Relaxed surfaces of SnIr3Te5 (P2/m)

Miller indices refer to the conventional cell with roughly a = 6.5 Å, b = 4.1 Å, c = 16.3 Å, beta = 91.0°. A slab's termination, or an adsorbate's site, needn't be the most stable one. Unless it was free, the lattice is the bulk crystal's, which may come from another functional.

A (013) slab with C added as an adsorbate (1 C, 18 Ir, 6 Sn and 30 Te atoms), relaxed in r2SCAN with the first 30 atoms held:
55
Lattice="6.4531 0 0 -0.2978 20.3353 0 0 0 22.3392" pbc="T T F"
Te 2.311 1.398 5.941
Te 0.882 4.787 5.989
Te 0.761 11.547 6.002
Te 2.227 14.96 5.965
Te 0.721 18.285 5.983
Sn 2.129 8.06 6.245
Ir 0.074 2.407 6.835
Ir 3.124 5.74 6.836
Ir 2.998 12.578 6.842
Ir -0.088 15.968 6.832
Ir -0.09 9.257 6.895
Ir 2.873 19.406 6.876
Te 4.084 3.31 7.259
Te 3.909 10.131 7.267
Te 5.409 13.548 7.304
Sn 3.896 16.916 7.334
Te 5.308 20.269 7.288
Te 5.473 6.747 7.367
Te 0.678 15.97 9.23
Te 0.849 2.45 9.264
Sn 2.218 5.75 9.277
Te 0.751 9.158 9.276
Te 2.25 12.606 9.286
Te 2.075 19.38 9.26
Ir 0 0 9.92
Ir 3.211 3.331 9.869
Ir 3.078 10.168 9.92
Ir -0.17 13.556 9.873
Ir 6.326 6.779 9.967
Ir 2.944 17.004 9.97
Te 3.908 7.731 10.549
Te 4.082 0.946 10.587
Te 5.477 4.357 10.622
Te 5.406 11.175 10.568
Sn 3.939 14.585 10.561
Te 5.31 17.885 10.578
Te 0.873 0.056 12.543
Sn 2.384 3.388 12.485
Te 0.761 6.834 12.515
Te 0.691 13.58 12.471
Te 2.254 10.201 12.569
Te 2.086 17.015 12.579
Ir 3.308 0.92 12.995
Ir 3.175 7.753 13.002
Ir 6.25 11.077 12.95
Ir 3.04 14.584 13.004
Ir 6.1 17.912 13.004
Ir -0.037 4.39 13.444
Sn 4.032 12.265 13.615
Te 5.285 15.538 13.846
Te 3.901 5.377 13.939
Te 5.387 8.803 13.873
Te 3.865 18.902 13.919
Te 5.441 1.903 14.056
C 0.729 4.577 14.951

A (013) slab with C added as an adsorbate (1 C, 18 Ir, 6 Sn and 30 Te atoms), relaxed in r2SCAN with the first 30 atoms held:
55
Lattice="6.4531 0 0 -0.2978 20.3353 0 0 0 22.3392" pbc="T T F"
Te 2.311 1.398 5.941
Te 0.882 4.787 5.989
Te 0.761 11.547 6.002
Te 2.227 14.96 5.965
Te 0.721 18.285 5.983
Sn 2.129 8.06 6.245
Ir 0.074 2.407 6.835
Ir 3.124 5.74 6.836
Ir 2.998 12.578 6.842
Ir -0.088 15.968 6.832
Ir -0.09 9.257 6.895
Ir 2.873 19.406 6.876
Te 4.084 3.31 7.259
Te 3.909 10.131 7.267
Te 5.409 13.548 7.304
Sn 3.896 16.916 7.334
Te 5.308 20.269 7.288
Te 5.473 6.747 7.367
Te 0.678 15.97 9.23
Te 0.849 2.45 9.264
Sn 2.218 5.75 9.277
Te 0.751 9.158 9.276
Te 2.25 12.606 9.286
Te 2.075 19.38 9.26
Ir 0 0 9.92
Ir 3.211 3.331 9.869
Ir 3.078 10.168 9.92
Ir -0.17 13.556 9.873
Ir 6.326 6.779 9.967
Ir 2.944 17.004 9.97
Te 4.079 0.955 10.585
Te 5.482 4.372 10.607
Te 3.911 7.723 10.613
Te 5.439 11.152 10.551
Sn 3.926 14.588 10.568
Te 5.304 17.891 10.575
Sn 2.282 3.429 12.5
Te 0.728 6.784 12.535
Te 2.19 10.187 12.504
Te 0.567 13.63 12.466
Te 0.832 0.079 12.553
Te 2.031 17.058 12.569
Ir 3.272 0.925 12.967
Ir 6.279 4.321 12.98
Ir 3.138 7.757 13.048
Ir 6.185 11.116 13.032
Ir 2.935 14.649 12.993
Ir 6.052 17.962 13.008
Sn 3.707 12.324 13.721
Te 5.425 2.041 13.861
Te 3.966 5.397 13.855
Te 5.185 15.599 13.887
Te 3.823 18.942 13.909
Te 5.218 8.875 14.282
C 5.104 11.007 14.6

A (013) slab (18 Ir, 6 Sn and 30 Te atoms), relaxed in r2SCAN with the first 30 atoms held:
54
Lattice="6.4531 0 0 -0.2978 20.3353 0 0 0 22.3392" pbc="T T F"
Te 2.311 1.398 5.941
Te 0.882 4.787 5.989
Te 0.761 11.547 6.002
Te 2.227 14.96 5.965
Te 0.721 18.285 5.983
Sn 2.129 8.06 6.245
Ir 0.074 2.407 6.835
Ir 3.124 5.74 6.836
Ir 2.998 12.578 6.842
Ir -0.088 15.968 6.832
Ir -0.09 9.257 6.895
Ir 2.873 19.406 6.876
Te 4.084 3.31 7.259
Te 3.909 10.131 7.267
Te 5.409 13.548 7.304
Sn 3.896 16.916 7.334
Te 5.308 20.269 7.288
Te 5.473 6.747 7.367
Te 0.678 15.97 9.23
Te 0.849 2.45 9.264
Sn 2.218 5.75 9.277
Te 0.751 9.158 9.276
Te 2.25 12.606 9.286
Te 2.075 19.38 9.26
Ir 0 0 9.92
Ir 3.211 3.331 9.869
Ir 3.078 10.168 9.92
Ir -0.17 13.556 9.873
Ir 6.326 6.779 9.967
Ir 2.944 17.004 9.97
Te 4.081 0.956 10.577
Te 5.477 4.366 10.607
Te 3.904 7.73 10.553
Te 5.405 11.178 10.565
Sn 3.937 14.585 10.562
Te 5.307 17.886 10.574
Te 0.849 0.067 12.55
Sn 2.259 3.42 12.501
Te 0.746 6.787 12.535
Te 0.681 13.587 12.472
Te 2.246 10.205 12.573
Te 2.07 17.025 12.582
Ir 6.246 11.078 12.946
Ir 3.284 0.93 12.96
Ir 6.243 4.366 13.003
Ir 3.156 7.757 12.996
Ir 3.031 14.596 13.001
Ir 6.081 17.929 13.002
Sn 4.026 12.276 13.596
Te 5.395 8.786 13.835
Te 5.274 15.55 13.848
Te 5.436 2.048 13.854
Te 3.928 5.374 13.872
Te 3.844 18.939 13.895

A (013) slab with CH3 added as an adsorbate (1 C, 3 H, 18 Ir, 6 Sn and 30 Te atoms), relaxed in r2SCAN with the first 30 atoms held:
58
Lattice="6.4531 0 0 -0.2978 20.3353 0 0 0 22.3392" pbc="T T F"
Te 2.311 1.398 5.941
Te 0.882 4.787 5.989
Te 0.761 11.547 6.002
Te 2.227 14.96 5.965
Te 0.721 18.285 5.983
Sn 2.129 8.06 6.245
Ir 0.074 2.407 6.835
Ir 3.124 5.74 6.836
Ir 2.998 12.578 6.842
Ir -0.088 15.968 6.832
Ir -0.09 9.257 6.895
Ir 2.873 19.406 6.876
Te 4.084 3.31 7.259
Te 3.909 10.131 7.267
Te 5.409 13.548 7.304
Sn 3.896 16.916 7.334
Te 5.308 20.269 7.288
Te 5.473 6.747 7.367
Te 0.678 15.97 9.23
Te 0.849 2.45 9.264
Sn 2.218 5.75 9.277
Te 0.751 9.158 9.276
Te 2.25 12.606 9.286
Te 2.075 19.38 9.26
Ir 0 0 9.92
Ir 3.211 3.331 9.869
Ir 3.078 10.168 9.92
Ir -0.17 13.556 9.873
Ir 6.326 6.779 9.967
Ir 2.944 17.004 9.97
Te 4.079 0.96 10.582
Te 5.477 4.354 10.649
Te 3.906 7.73 10.553
Te 5.405 11.177 10.561
Sn 3.938 14.586 10.559
Te 5.308 17.889 10.573
Te 0.846 0.072 12.546
Sn 2.283 3.415 12.498
Te 0.74 6.77 12.509
Te 0.684 13.584 12.47
Te 2.247 10.2 12.577
Te 2.076 17.02 12.579
Ir 6.249 11.073 12.94
Ir 3.292 0.93 12.966
Ir 3.153 7.74 12.989
Ir 3.034 14.589 12.999
Ir 6.088 17.921 12.997
Ir 6.308 4.36 13.149
Sn 4.031 12.271 13.593
Te 5.405 8.773 13.82
Te 5.278 15.544 13.843
Te 5.438 2.007 13.93
Te 3.912 5.368 13.875
Te 3.853 18.93 13.882
C 0.542 4.56 15.164
H 1.017 5.531 15.313
H 1.269 3.792 15.435
H 6.159 4.488 15.861

A (013) slab with CH3 added as an adsorbate (1 C, 3 H, 18 Ir, 6 Sn and 30 Te atoms), relaxed in r2SCAN with the first 30 atoms held:
58
Lattice="6.4531 0 0 -0.2978 20.3353 0 0 0 22.3392" pbc="T T F"
Te 2.311 1.398 5.941
Te 0.882 4.787 5.989
Te 0.761 11.547 6.002
Te 2.227 14.96 5.965
Te 0.721 18.285 5.983
Sn 2.129 8.06 6.245
Ir 0.074 2.407 6.835
Ir 3.124 5.74 6.836
Ir 2.998 12.578 6.842
Ir -0.088 15.968 6.832
Ir -0.09 9.257 6.895
Ir 2.873 19.406 6.876
Te 4.084 3.31 7.259
Te 3.909 10.131 7.267
Te 5.409 13.548 7.304
Sn 3.896 16.916 7.334
Te 5.308 20.269 7.288
Te 5.473 6.747 7.367
Te 0.678 15.97 9.23
Te 0.849 2.45 9.264
Sn 2.218 5.75 9.277
Te 0.751 9.158 9.276
Te 2.25 12.606 9.286
Te 2.075 19.38 9.26
Ir 0 0 9.92
Ir 3.211 3.331 9.869
Ir 3.078 10.168 9.92
Ir -0.17 13.556 9.873
Ir 6.326 6.779 9.967
Ir 2.944 17.004 9.97
Sn 3.942 14.594 10.539
Te 4.078 0.955 10.581
Te 5.478 4.365 10.609
Te 3.902 7.724 10.551
Te 5.416 11.166 10.558
Te 5.31 17.889 10.58
Sn 2.254 3.43 12.506
Te 0.739 6.801 12.54
Te 2.238 10.224 12.535
Te 0.664 13.602 12.476
Te 0.842 0.08 12.553
Te 2.063 17.057 12.586
Ir 6.233 11.109 12.943
Ir 3.279 0.941 12.965
Ir 6.238 4.38 13.009
Ir 3.142 7.769 12.995
Ir 3.016 14.624 12.959
Ir 6.082 17.95 13.01
Sn 3.963 12.265 13.699
Te 5.366 8.829 13.825
Te 5.256 15.553 13.835
Te 5.428 2.064 13.858
Te 3.92 5.392 13.872
Te 3.844 18.949 13.907
C 3.464 12.004 15.801
H 2.432 12.309 15.965
H 3.595 10.961 16.086
H 4.127 12.632 16.395

A (013) slab with Te8 beyond the crystal's formula (18 Ir, 6 Sn and 38 Te atoms), relaxed in r2SCAN:
62
Lattice="6.4531 0 0 -0.2978 20.3353 0 0 0 25.9563" pbc="T T F"
Te 4.191 6.159 7.169
Te 4.2 12.739 7.347
Te 5.33 15.297 7.319
Te 4.866 8.88 7.378
Te 0.748 11.641 8.886
Te 2.312 1.418 9.031
Te 0.858 4.81 8.995
Te 2.184 15.035 8.959
Te 0.687 18.304 8.981
Sn 2.276 8.223 9.154
Ir 3.181 5.81 9.672
Ir 6.307 9.209 9.684
Ir 3.072 12.615 9.778
Ir -0.212 15.888 9.793
Ir 0.068 2.456 9.901
Ir 2.845 19.412 9.939
Te 4.076 3.351 10.331
Te 5.538 6.745 10.421
Sn 3.82 16.908 10.421
Te 5.291 20.272 10.352
Te 3.916 10.181 10.472
Te 5.461 13.516 10.518
Sn 2.252 5.773 12.195
Te 0.731 9.199 12.21
Te 0.675 15.951 12.249
Te 0.854 2.467 12.333
Te 2.262 12.638 12.308
Te 2.069 19.373 12.328
Ir 3.22 3.342 12.914
Ir 6.327 6.8 12.947
Ir 0 0 12.978
Ir 3.078 10.168 12.978
Ir -0.172 13.535 13.009
Ir 2.936 16.994 13.042
Te 4.086 0.962 13.628
Te 3.893 7.697 13.648
Te 5.302 17.868 13.623
Te 5.48 4.384 13.708
Te 5.424 11.136 13.746
Sn 3.904 14.562 13.762
Te 0.694 6.819 15.438
Sn 2.336 3.427 15.535
Te 2.239 10.154 15.484
Te 0.618 13.59 15.535
Te 0.865 0.063 15.605
Te 2.079 16.985 15.626
Ir 3.311 0.923 16.017
Ir 6.087 17.88 16.055
Ir 6.367 4.447 16.164
Ir 3.083 7.72 16.178
Ir -0.152 11.127 16.272
Ir 2.974 14.525 16.284
Sn 3.879 12.112 16.802
Te 3.843 18.917 16.926
Te 5.468 2.031 16.975
Te 3.972 5.3 16.998
Te 5.297 15.525 16.962
Te 5.407 8.694 17.07
Te 0.826 5.038 18.637
Te 1.955 7.596 18.609
Te 1.289 11.455 18.578
Te 1.964 14.176 18.787

A (013) slab with Te10 beyond the crystal's formula (18 Ir, 6 Sn and 40 Te atoms), relaxed in r2SCAN:
64
Lattice="6.4531 0 0 -0.2978 20.3353 0 0 0 25.9563" pbc="T T F"
Te 4.137 5.122 7.198
Te 5.343 2.617 7.304
Te 4.017 11.911 7.284
Te 4.832 9.226 7.409
Te 4.844 15.813 7.526
Te 0.88 4.904 8.901
Te 0.803 11.623 8.876
Te 2.375 14.951 8.923
Te 0.707 18.368 8.94
Te 2.319 1.477 9.003
Sn 2.312 8.16 9.118
Ir 3.21 5.733 9.713
Ir -0.1 9.254 9.702
Ir -0.194 15.975 9.741
Ir -0.03 2.514 9.779
Ir 3.134 12.497 9.764
Ir 2.86 19.451 9.92
Te 5.559 6.739 10.396
Te 5.517 13.501 10.433
Sn 3.86 16.977 10.428
Te 5.307 20.304 10.36
Te 3.996 3.353 10.473
Te 3.925 10.106 10.515
Sn 2.224 5.802 12.201
Te 0.739 9.19 12.218
Te 0.709 15.943 12.213
Te 0.8 2.475 12.295
Te 2.291 12.644 12.284
Te 2.073 19.389 12.307
Ir 0 0 12.978
Ir 3.162 3.351 12.963
Ir 6.304 6.813 12.975
Ir 3.078 10.168 12.978
Ir -0.149 13.522 12.982
Ir 2.993 16.984 12.993
Te 4.082 0.946 13.649
Te 5.446 4.393 13.743
Te 3.865 7.691 13.673
Te 5.416 11.146 13.738
Te 5.356 17.86 13.661
Sn 3.931 14.533 13.755
Te 2.23 10.229 15.442
Sn 2.296 3.358 15.528
Te 0.639 6.834 15.523
Te 2.16 16.983 15.484
Te 0.848 0.032 15.596
Te 0.597 13.596 15.56
Ir 3.295 0.884 16.036
Ir 6.349 4.36 16.215
Ir 3.021 7.839 16.192
Ir 2.945 14.602 16.243
Ir 6.185 17.821 16.177
Ir 6.255 11.081 16.255
Sn 3.843 12.175 16.839
Te 5.448 1.967 17.016
Te 3.78 5.384 17.034
Te 3.836 18.858 16.953
Te 5.352 8.713 17.08
Te 5.275 15.431 17.055
Te 1.312 4.522 18.431
Te 1.323 11.11 18.547
Te 2.138 8.424 18.672
Te 0.812 17.718 18.652
Te 2.019 15.213 18.758
